Relaxed surfaces of WAl3Sc2 (P4/mmm)

Miller indices refer to the conventional cell with roughly a = 3.2 Å, c = 10.0 Å. A slab's termination, or an adsorbate's site, needn't be the most stable one. Unless it was free, the lattice is the bulk crystal's, which may come from another functional.

A (001) slab (6 Al, 4 Sc and 2 W atoms, net moment 1.1 μB), relaxed in r2SCAN with the first 6 atoms held:
12
Lattice="3.395 0 0 0 3.395 0 0 0 31.6315" pbc="T T F"
W 0 0 12.047
Al 1.698 1.698 13.325
Sc 0 0 14.988
Al 1.698 1.698 16.644
Sc 0 0 18.3
Al 1.698 1.698 19.962
Al 1.698 1.698 7.554
Sc 0 0 9.039
Al 1.698 1.698 10.744
W 0 0 21.249
Al 1.698 1.698 22.538
Sc 0 0 24.123
